Relaxed structures: amorphous Zr51Bi30Ti19 oxide

A learned potential made each cell by melting and quenching, and DFT then relaxed it at 0 K.

A cell of the glass, with its volume free (Bi10O65Ti7Zr18), relaxed in r2SCAN+rVV10:
100
Lattice="11.1345 0 0 0 11.1345 0 0 0 11.1345" pbc="T T T"
Bi 8.224 0.594 0.055
Ti 1.744 4.217 0.05
O 5.034 6.985 0.192
O 11.128 8.525 0.329
O 2.262 5.961 0.456
Zr 3.845 10.491 0.528
O 7.237 2.681 0.842
Bi 8.999 7.819 0.848
O 5.778 9.607 0.776
O 2.739 8.502 0.909
O 1.908 0.022 1.037
O 10.188 6.073 1.099
O 5.005 1.064 1.162
O 7.483 6.185 1.272
O 10.054 11.107 1.451
O 0.987 3.85 1.77
O 5.359 4.087 1.771
Bi 5.602 6.243 2.21
Bi 1.293 7.572 2.176
Ti 10.522 4.667 2.254
Ti 6.935 3.411 2.593
O 8.955 3.74 2.674
O 3.847 10.227 2.686
O 9.028 8.512 2.839
Bi 6.049 10.982 2.79
O 0.684 9.472 2.99
Zr 1.975 11.124 3.109
Zr 9.925 10.402 3.348
O 6.606 1.96 3.597
O 3.028 7.561 3.624
O 11.002 5.528 3.705
O 2.776 1.647 3.831
O 6.867 4.828 3.822
O 6.117 8.389 3.985
Bi 2.264 3.876 4.096
O 8.061 10.595 4.314
O 0.181 0.364 4.409
Zr 4.131 8.909 4.46
O 0.45 3.167 4.807
Zr 8.032 8.468 4.782
O 5.199 11.078 4.847
Bi 8.605 4.362 5.023
O 2.566 10.287 4.985
O 10.138 9.144 5.172
O 8.985 1.936 5.268
O 8.847 6.678 5.485
Zr 7.045 1.293 5.604
Bi 0.435 6.777 5.622
Zr 3.49 1.043 5.809
O 3.184 3.065 5.851
O 2.006 5.382 5.945
Zr 10.823 1.877 6.046
Zr 0.564 10.101 6.104
O 4.283 8.117 6.344
O 7.139 3.29 6.357
O 1.459 0.804 6.732
O 5.257 1.592 6.753
O 1.539 8.531 6.846
O 7.547 8.568 6.772
O 6.635 6.045 7.03
O 10.184 11.06 7.146
O 7.374 0.182 7.23
O 10.687 5.976 7.407
Ti 5.754 7.612 7.404
Zr 2.726 4.26 7.515
Zr 8.62 6.744 7.618
O 3.581 10.905 7.584
O 10.801 2.996 7.712
O 4.55 4.64 7.874
Zr 6.404 4.109 8.103
Zr 3.186 8.847 8.117
O 5.477 9.401 8.206
Zr 8.756 10.029 8.181
O 2.774 2.403 8.31
O 9.798 8.301 8.265
Zr 5.569 0.377 8.361
O 8.342 4.939 8.633
Ti 2.349 0.791 8.838
O 4.628 7.22 8.79
O 2.136 7.42 9.232
O 7.383 7.574 9.177
O 6.063 2.136 9.3
O 1.731 4.802 9.252
O 1.618 10.12 9.275
Bi 0.263 6.424 9.42
Ti 10.672 2.595 9.454
O 7.118 10.485 9.66
O 0.77 1.32 9.919
O 8.958 2.182 9.947
O 3.912 0.648 9.965
O 9.692 10.611 9.952
Zr 5.983 8.596 10.141
O 3.931 9.139 10.108
O 6.162 4.443 10.2
O 10.953 3.979 10.589
Ti 3.315 7.294 10.76
Bi 8.181 4.467 10.861
Zr 0.366 10.414 10.891
Zr 5.163 2.738 11.094
O 3.215 3.268 11.118
